Relaxed structures from a DFT study of one Fe atom on free-standing monolayer h-BN with a four-atom hole (one N and its three neighbours) whose 6 rim atoms each carry one H

They can include metastable forms and reference structures, such as a clean host or a free molecule. Learned potentials proposed many of the starting structures, and made any amorphous part.

A slab (B33FeH6N35, net moment 2 μB), relaxed in r2SCAN+rVV10:
75
Lattice="14.9964 0 0 -7.4982 12.9873 0 0 0 14" pbc="T T F"
H 1.224 1.461 5.185
N 1.227 2.34 5.675
H 13.685 1.287 5.755
N -1.29 2.27 5.976
B -0.037 2.964 5.974
B 2.481 2.924 6.086
N 3.715 2.161 6.252
N -0.025 4.358 6.329
B 4.974 2.884 6.408
B 12.475 2.889 6.388
N 2.48 4.342 6.35
B 1.228 5.064 6.409
H 7.918 11.271 6.398
N 4.98 -0.001 6.528
H 1.646 0.457 6.542
B 3.745 0.734 6.467
B 6.234 0.719 6.53
N 6.224 2.161 6.501
N 4.977 4.325 6.487
N 12.475 4.329 6.52
B -1.275 5.056 6.491
B 3.728 5.051 6.5
N -6.211 10.773 6.505
N 11.252 2.144 6.64
N 8.732 2.157 6.636
B 7.48 2.88 6.586
B 9.992 2.87 6.64
N 7.477 4.322 6.622
N 9.98 4.317 6.639
B 6.226 5.044 6.62
B 11.228 5.042 6.638
N -1.273 6.491 6.612
N 1.227 6.495 6.566
N 3.725 6.487 6.636
B -0.024 7.212 6.618
B 2.475 7.209 6.649
N -3.752 10.803 6.647
N -1.271 10.818 6.649
B -4.999 11.498 6.603
B -2.513 11.538 6.62
B -0.022 11.539 6.65
N -0.021 12.982 6.597
B 8.73 0.714 6.653
B 8.728 5.041 6.671
N 6.224 6.484 6.746
N 8.722 6.486 6.742
N 11.226 6.483 6.706
B -2.522 7.205 6.677
B 9.976 7.201 6.748
N -2.519 8.647 6.687
N 2.469 8.647 6.74
N 9.977 8.642 6.745
N -0.026 8.653 6.67
B -3.767 9.359 6.691
B -1.273 9.373 6.672
B 1.223 9.373 6.71
B 8.722 9.358 6.735
N 1.22 10.815 6.713
N -4.978 12.953 6.692
B 4.971 7.205 6.755
B 7.471 7.212 6.811
B 2.466 11.535 6.809
N 2.473 12.979 6.768
B 11.222 0.711 6.889
N 4.962 8.639 6.901
N 7.467 8.66 6.925
B 3.712 9.362 6.871
N 3.697 10.801 6.946
B 6.201 9.353 7.117
B 4.912 11.508 7.265
N 4.883 12.942 7.273
H 13.217 0.453 7.546
N 6.1 10.738 7.493
H 6.899 11.202 7.901
Fe 2.005 0.159 8.815

A slab (B33FeH6N35, net moment 2 μB), relaxed in r2SCAN+rVV10:
75
Lattice="14.9964 0 0 -7.4982 12.9873 0 0 0 14" pbc="T T F"
H 1.953 0.166 5.782
H 1.123 1.617 5.77
H 13.685 1.321 6.514
N 1.203 2.315 6.492
H 7.984 11.193 6.521
N -4.895 12.873 6.499
N 3.744 2.163 6.746
N -1.298 2.3 6.749
B 3.788 0.701 6.79
B 2.5 2.933 6.789
B -0.048 2.979 6.818
N -6.157 10.715 6.755
B -4.944 11.457 6.823
B 4.994 2.885 7.017
N 6.24 2.162 7.147
N 2.497 4.347 7.077
N 4.991 4.325 7.148
N -2.487 12.978 7.077
B 6.251 0.717 7.191
B 12.473 2.907 7.186
N -0.012 4.36 7.195
B 1.247 5.065 7.221
B 3.746 5.057 7.192
B 8.753 9.35 7.192
N -3.73 10.799 7.198
B -2.49 11.536 7.222
B 7.491 2.883 7.281
N 7.49 4.325 7.306
B 6.241 5.048 7.282
N 3.744 6.492 7.339
N -0.005 12.986 7.338
B 8.742 0.719 7.404
N 8.741 2.162 7.376
N 11.254 2.156 7.414
B 9.997 2.879 7.404
N 9.99 4.325 7.404
N 12.486 4.34 7.363
B 8.74 5.047 7.379
B -1.262 5.063 7.357
B 11.238 5.051 7.445
N 1.246 6.495 7.384
N 6.242 6.49 7.379
N 8.739 6.491 7.406
B 2.495 7.214 7.408
B 4.992 7.214 7.407
B 7.491 7.219 7.408
B 9.992 7.208 7.447
N 10 8.645 7.367
N 7.493 8.67 7.419
B -3.745 9.364 7.359
N -1.252 10.821 7.384
B -0.005 11.543 7.407
N -1.256 6.497 7.475
N 11.241 6.491 7.502
B -2.506 7.213 7.5
B -0.005 7.215 7.461
N -2.501 8.653 7.476
N -0.006 8.656 7.495
N 2.49 8.652 7.495
N 4.99 8.65 7.525
B -1.254 9.378 7.462
B 1.243 9.377 7.5
N 1.238 10.82 7.494
N 2.487 12.985 7.522
B 11.236 0.719 7.626
B 3.738 9.371 7.559
B 6.24 9.372 7.63
N 3.724 10.809 7.637
B 2.485 11.541 7.558
N 6.172 10.769 7.948
B 4.956 11.521 7.868
N 4.914 12.95 7.945
H 13.255 0.454 8.204
Fe 1.851 1.073 8.23
H 7.018 11.254 8.208

A slab (B33FeH6N35, net moment 2 μB), relaxed in r2SCAN+rVV10:
75
Lattice="14.9964 0 0 -7.4982 12.9873 0 0 0 14" pbc="T T F"
H 1.293 1.328 5.737
N 1.266 2.289 6.04
H 13.711 1.256 6.052
B -0.002 2.952 6.182
N -1.256 2.243 6.26
B 2.527 2.903 6.422
N 0.008 4.354 6.517
N 3.75 2.151 6.605
N 2.519 4.337 6.588
B 1.271 5.061 6.613
B 5.007 2.871 6.72
B 12.498 2.878 6.663
B -1.248 5.052 6.694
N -2.478 12.97 6.745
B 3.767 0.706 6.761
B 6.266 0.705 6.763
N 6.26 2.15 6.781
N -2.49 4.319 6.75
N 5.013 4.316 6.782
B 3.767 5.044 6.755
N -1.239 6.482 6.804
N 1.263 6.487 6.755
B 0.011 7.204 6.8
N 0.011 8.641 6.845
N -1.229 10.803 6.828
B -2.475 11.525 6.825
B 0.015 11.527 6.836
N 0.017 12.971 6.808
B 8.763 0.702 6.888
N 8.766 2.147 6.899
N 11.284 2.133 6.917
B 7.513 2.869 6.865
B 10.022 2.861 6.914
N 7.511 4.311 6.921
N 10.013 4.308 6.918
B 6.261 5.035 6.916
B 11.258 5.035 6.892
N 3.762 6.479 6.874
B -2.489 7.197 6.896
B 2.513 7.201 6.857
N -2.483 8.635 6.902
N 2.505 8.637 6.943
B -1.237 9.362 6.857
B 1.259 9.362 6.894
N -3.709 10.788 6.896
N 1.258 10.803 6.9
H 7.969 11.284 6.853
B -4.95 11.506 6.946
B 8.76 5.033 6.967
N -3.736 6.474 6.956
N 6.259 6.474 7.043
B 5.007 7.195 7.025
B 10.01 7.194 7.041
B -3.732 9.352 6.953
N -6.17 10.776 6.985
B 2.5 11.522 7.027
N -4.924 12.931 6.95
N 2.506 12.966 7.002
N 8.757 6.476 7.053
B 7.506 7.203 7.132
N -4.983 8.633 7.066
B 3.745 9.35 7.11
B 8.759 9.356 7.124
B 11.251 0.696 7.155
N 4.994 8.627 7.176
N 3.728 10.788 7.187
H 1.731 0.415 7.256
N 7.5 8.647 7.281
B 6.227 9.337 7.442
B 4.93 11.492 7.551
N 4.904 12.926 7.555
N 6.104 10.717 7.831
H 13.227 0.436 7.872
H 6.894 11.18 8.25
Fe 0.184 2.241 8.263

A slab (B33FeH6N35, net moment 2 μB), relaxed in r2SCAN+rVV10:
75
Lattice="14.9964 0 0 -7.4982 12.9873 0 0 0 14" pbc="T T F"
Fe -5.655 11.709 5.737
H 13.731 1.427 5.751
H 1.26 1.315 6.128
N -1.272 2.343 6.169
N 1.241 2.278 6.446
B -0.014 2.971 6.45
B 12.468 2.926 6.559
N 11.235 2.168 6.72
H 6.989 11.28 6.745
B 2.473 2.896 6.845
N 12.47 4.348 6.825
N -0.022 4.365 6.814
B 11.219 0.724 6.876
N 8.726 2.165 6.948
B 9.981 2.885 6.869
B -1.276 5.069 6.891
N 2.467 12.986 6.935
B 8.721 0.721 6.96
B 7.474 2.884 7.033
N 2.475 4.334 6.998
N 9.973 4.33 6.958
B 1.227 5.061 6.974
B 11.223 5.053 6.976
B 2.464 11.543 7.048
N 4.916 12.943 7.016
N -0.026 12.986 7.044
H 13.284 0.443 7.148
B 6.227 0.72 7.109
N 3.701 2.148 7.083
N 6.219 2.162 7.082
B 4.962 2.877 7.087
N 4.971 4.322 7.101
N 7.474 4.327 7.08
B 3.722 5.047 7.113
B 6.224 5.047 7.136
B 8.725 5.047 7.085
N -1.274 6.499 7.058
N 1.226 6.496 7.102
N 11.226 6.489 7.128
B -2.521 7.21 7.144
B -0.023 7.216 7.108
B 1.225 9.378 7.144
N 1.219 10.82 7.099
N 3.696 10.805 7.105
N 6.16 10.786 7.051
B -0.023 11.544 7.105
B 4.939 11.52 7.054
N 3.724 6.487 7.193
N 6.228 6.491 7.22
N 8.727 6.488 7.219
B 2.474 7.21 7.165
B 4.973 7.208 7.238
B 9.98 7.202 7.246
N -2.514 8.649 7.246
N -0.023 8.657 7.156
N 2.47 8.65 7.173
B -1.268 9.375 7.201
B 3.717 9.368 7.176
B 6.223 9.372 7.239
N -1.267 10.819 7.196
N -2.515 12.984 7.25
B 3.739 0.725 7.337
B 7.479 7.215 7.281
N 4.97 8.649 7.256
B -2.502 11.542 7.306
N 9.992 8.637 7.413
N 7.483 8.664 7.395
B -3.754 9.356 7.388
N -3.734 10.803 7.483
B 8.747 9.347 7.578
N -4.931 12.953 7.738
B -4.943 11.513 7.816
H 1.727 0.485 7.946
N -6.151 10.746 7.96
H 8 11.204 8.263

A slab (B33FeH6N35, net moment 2 μB), relaxed in r2SCAN+rVV10:
75
Lattice="14.9964 0 0 -7.4982 12.9873 0 0 0 14" pbc="T T F"
Fe 8.384 11.166 5.183
H 1.262 1.411 6.104
H 13.731 1.315 6.456
N 1.265 2.335 6.511
N -1.252 2.287 6.728
B 0.004 2.979 6.738
B 2.515 2.94 6.887
N 3.749 2.19 7.078
B 12.51 2.913 7.112
N 0.009 4.384 7.057
N 2.515 4.37 7.103
B 1.263 5.091 7.132
B 5.005 2.91 7.192
N -2.489 4.356 7.234
B -1.241 5.084 7.193
B 3.761 5.079 7.248
N 5.019 0.025 7.258
N 7.514 0.023 7.298
B 6.267 0.747 7.255
B 3.772 0.755 7.267
N 6.259 2.19 7.261
B 7.513 2.908 7.331
N 5.011 4.355 7.257
B 11.262 5.069 7.349
N -1.241 6.522 7.29
N 1.261 6.525 7.264
B 0.009 7.242 7.294
N 0.008 8.682 7.334
B -1.239 9.403 7.332
N -6.191 10.821 7.309
N -1.233 10.845 7.317
B -2.474 11.57 7.312
B 0.014 11.568 7.327
B 8.763 0.742 7.365
N 8.766 2.186 7.364
N 11.284 2.171 7.362
B 10.025 2.898 7.362
N 10.013 4.346 7.367
N 7.511 4.351 7.38
B 6.26 5.072 7.383
B 8.761 5.069 7.417
N -3.739 6.513 7.406
N 3.76 6.517 7.367
B -2.489 7.236 7.353
B 2.509 7.239 7.354
N -2.489 8.678 7.354
N 2.503 8.677 7.438
B -3.734 9.394 7.383
B 1.257 9.402 7.386
N -3.717 10.835 7.356
N 1.257 10.843 7.392
B -4.943 11.566 7.399
N 10.004 0.019 7.483
N 6.258 6.514 7.516
N 8.756 6.516 7.501
B 5.004 7.233 7.503
B 10.009 7.228 7.473
N -4.991 8.675 7.474
B 8.752 9.377 7.535
H 7.942 11.332 7.457
B 2.499 11.563 7.512
N -4.92 12.979 7.497
H 1.713 0.495 7.602
B 11.251 0.739 7.613
B 7.505 7.237 7.594
B 3.743 9.391 7.595
N 4.995 8.668 7.653
N 3.729 10.83 7.674
N 7.501 8.689 7.751
B 6.223 9.376 7.916
B 4.93 11.537 8.028
N 4.905 12.969 8.025
H 13.244 0.492 8.246
N 6.103 10.754 8.327
H 6.862 11.197 8.817
